Relaxed surfaces of Lu2MoO6 (C2/c)

Miller indices refer to the conventional cell with roughly a = 16.1 Å, b = 10.8 Å, c = 5.2 Å, beta = 108.5°. A slab's termination, or an adsorbate's site, needn't be the most stable one. Unless it was free, the lattice is the bulk crystal's, which may come from another functional.

A (100) slab (8 Lu, 4 Mo and 24 O atoms), relaxed in r2SCAN with the first 16 atoms held:
36
Lattice="5.2581 0 0 0 10.865 0 0 0 22.5608" pbc="T T F"
O 5.2 0.225 8.628
O 2.571 10.64 8.628
O 2.147 5.112 8.809
O 4.776 5.753 8.809
O 2.682 2.54 8.946
O 0.053 8.325 8.946
Lu 1.315 1.146 10.03
Lu 3.944 3.933 10.03
Lu 1.315 6.932 10.03
Lu 3.944 9.719 10.03
O 5.205 2.54 11.114
O 2.576 8.325 11.114
O 0.482 5.112 11.25
O 3.111 5.753 11.25
O 2.687 0.225 11.432
O 0.058 10.64 11.432
O 0.692 5.017 6.401
O 3.321 5.847 6.401
O 2.412 2.861 6.469
O 5.041 8.004 6.469
Mo 1.452 3.996 7.512
Mo 4.081 6.869 7.512
Lu 3.744 1.489 7.65
Lu 1.115 9.376 7.65
O 0.025 3.012 8.222
O 2.654 7.852 8.222
O 2.604 3.012 11.837
O 5.233 7.853 11.837
Lu 4.143 1.489 12.41
Lu 1.514 9.376 12.409
Mo 1.176 3.996 12.547
Mo 3.806 6.869 12.547
O 0.217 2.861 13.59
O 2.846 8.004 13.59
O 1.937 5.017 13.658
O 4.566 5.848 13.658

A (100) slab with H added as an adsorbate (1 H, 8 Lu, 4 Mo and 24 O atoms, net moment 1 μB), relaxed in r2SCAN with the first 10 atoms held:
37
Lattice="5.2581 0 0 0 10.865 0 0 0 22.5608" pbc="T T F"
O 0.692 5.017 6.402
O 3.321 5.847 6.402
O 2.412 2.861 6.47
O 5.041 8.004 6.47
Mo 1.452 3.996 7.513
Mo 4.081 6.869 7.513
Lu 3.744 1.489 7.65
Lu 1.115 9.376 7.651
O 0.025 3.012 8.223
O 2.654 7.852 8.223
O 2.6 10.718 8.416
O 5.229 0.138 8.48
O 2.253 5.077 8.754
O 4.839 5.817 8.795
O 2.637 2.56 9
O 0.175 8.408 9.214
Lu 1.282 1.288 9.924
Lu 3.821 9.661 9.88
Lu 3.889 4.017 10.035
Lu 1.307 6.639 10.065
O 4.719 2.011 10.708
O 2.704 8.169 10.908
O 0.43 4.767 11.101
O 3.023 5.645 11.297
O 2.35 0.013 11.36
O 2.254 2.893 11.809
O 0.181 7.532 11.876
Lu 1.592 9.099 12.348
O 4.862 10.256 12.25
Lu 3.77 1.477 12.375
Mo 3.897 6.69 12.52
H 4.312 9.582 12.689
Mo 0.963 4.01 12.768
O 4.76 5.442 13.442
O 5.223 2.657 13.467
O 3.112 8.013 13.53
O 2.026 4.763 13.854

A (100) slab with H added as an adsorbate (1 H, 8 Lu, 4 Mo and 24 O atoms, net moment 1 μB), relaxed in r2SCAN with the first 10 atoms held:
37
Lattice="5.2581 0 0 0 10.865 0 0 0 22.5608" pbc="T T F"
O 0.692 5.017 6.402
O 3.321 5.847 6.402
O 2.412 2.861 6.47
O 5.041 8.004 6.47
Mo 1.452 3.996 7.513
Mo 4.081 6.869 7.513
Lu 3.744 1.489 7.65
Lu 1.115 9.376 7.651
O 0.025 3.012 8.223
O 2.654 7.852 8.223
O 5.204 0.133 8.39
O 2.586 10.719 8.356
O 2.186 5.053 8.824
O 4.817 5.817 8.832
O 2.732 2.505 9.118
O 0.177 8.366 9.168
Lu 1.211 1.177 9.86
Lu 3.856 9.658 9.852
Lu 3.928 4.113 10.023
Lu 1.253 6.709 10.182
O 5.079 2.463 10.88
O 2.655 8.233 10.984
O 2.53 0.129 11.205
O 0.39 4.908 11.322
O 5.165 10.649 11.319
O 3.094 5.772 11.455
O 2.5 2.942 11.872
O 0.134 7.71 11.859
Lu 4.001 1.336 12.204
H 2.885 5.223 12.227
Lu 1.435 9.421 12.197
Mo 0.995 3.711 12.578
Mo 3.754 7.395 12.782
O 0.009 2.535 13.524
O 3.07 8.926 13.53
O 1.636 4.745 13.753
O 4.094 6.209 13.932

A (100) slab with H added as an adsorbate (1 H, 8 Lu, 4 Mo and 24 O atoms, net moment 1 μB), relaxed in r2SCAN with the first 10 atoms held:
37
Lattice="5.2581 0 0 0 10.865 0 0 0 22.5608" pbc="T T F"
O 0.692 5.017 6.402
O 3.321 5.847 6.402
O 2.412 2.861 6.47
O 5.041 8.004 6.47
Mo 1.452 3.996 7.513
Mo 4.081 6.869 7.513
Lu 3.744 1.489 7.65
Lu 1.115 9.376 7.651
O 0.025 3.012 8.223
O 2.654 7.852 8.223
O 5.226 0.149 8.43
O 2.6 10.711 8.413
O 2.206 5.06 8.799
O 4.832 5.816 8.819
O 2.73 2.506 9.124
O 0.169 8.381 9.168
Lu 1.267 1.16 9.927
Lu 3.913 9.714 9.91
Lu 3.92 4.113 10.044
Lu 1.289 6.71 10.09
O 5.086 2.455 10.827
O 2.665 8.26 10.913
O 0.421 4.959 11.309
O 3.015 5.757 11.308
O 2.594 0.132 11.353
O 5.226 10.646 11.432
O 2.519 2.982 11.908
O 0.109 7.689 11.881
Lu 4.087 1.433 12.237
Lu 1.486 9.329 12.229
Mo 3.704 7.015 12.477
Mo 1.128 3.919 12.636
O 0.09 2.743 13.518
O 2.911 8.241 13.532
O 4.475 5.776 13.723
O 1.882 4.87 13.826
H 3.772 5.286 14.181

A (100) slab (8 Lu, 4 Mo and 24 O atoms), relaxed in r2SCAN with the first 10 atoms held:
36
Lattice="5.2581 0 0 0 10.865 0 0 0 22.5608" pbc="T T F"
O 0.692 5.017 6.402
O 3.321 5.847 6.402
O 2.412 2.861 6.47
O 5.041 8.004 6.47
Mo 1.452 3.996 7.513
Mo 4.081 6.869 7.513
Lu 3.744 1.489 7.65
Lu 1.115 9.376 7.651
O 0.025 3.012 8.223
O 2.654 7.852 8.223
O 5.226 0.149 8.414
O 2.597 10.717 8.413
O 2.19 5.055 8.824
O 4.818 5.811 8.825
O 2.755 2.502 9.139
O 0.126 8.363 9.139
Lu 1.271 1.157 9.907
Lu 3.9 9.709 9.906
Lu 3.914 4.129 10.075
Lu 1.285 6.736 10.075
O 5.168 2.514 10.837
O 2.539 8.352 10.836
O 2.601 0.19 11.385
O 0.372 5.028 11.366
O 3.002 5.837 11.366
O 5.23 10.675 11.386
O 2.635 3.087 11.888
O 0.007 7.778 11.888
Lu 4.127 1.474 12.223
Lu 1.498 9.391 12.223
Mo 1.162 3.916 12.606
Mo 3.792 6.948 12.606
O 0.195 2.691 13.5
O 2.825 8.174 13.5
O 1.774 4.918 13.812
O 4.402 5.945 13.812
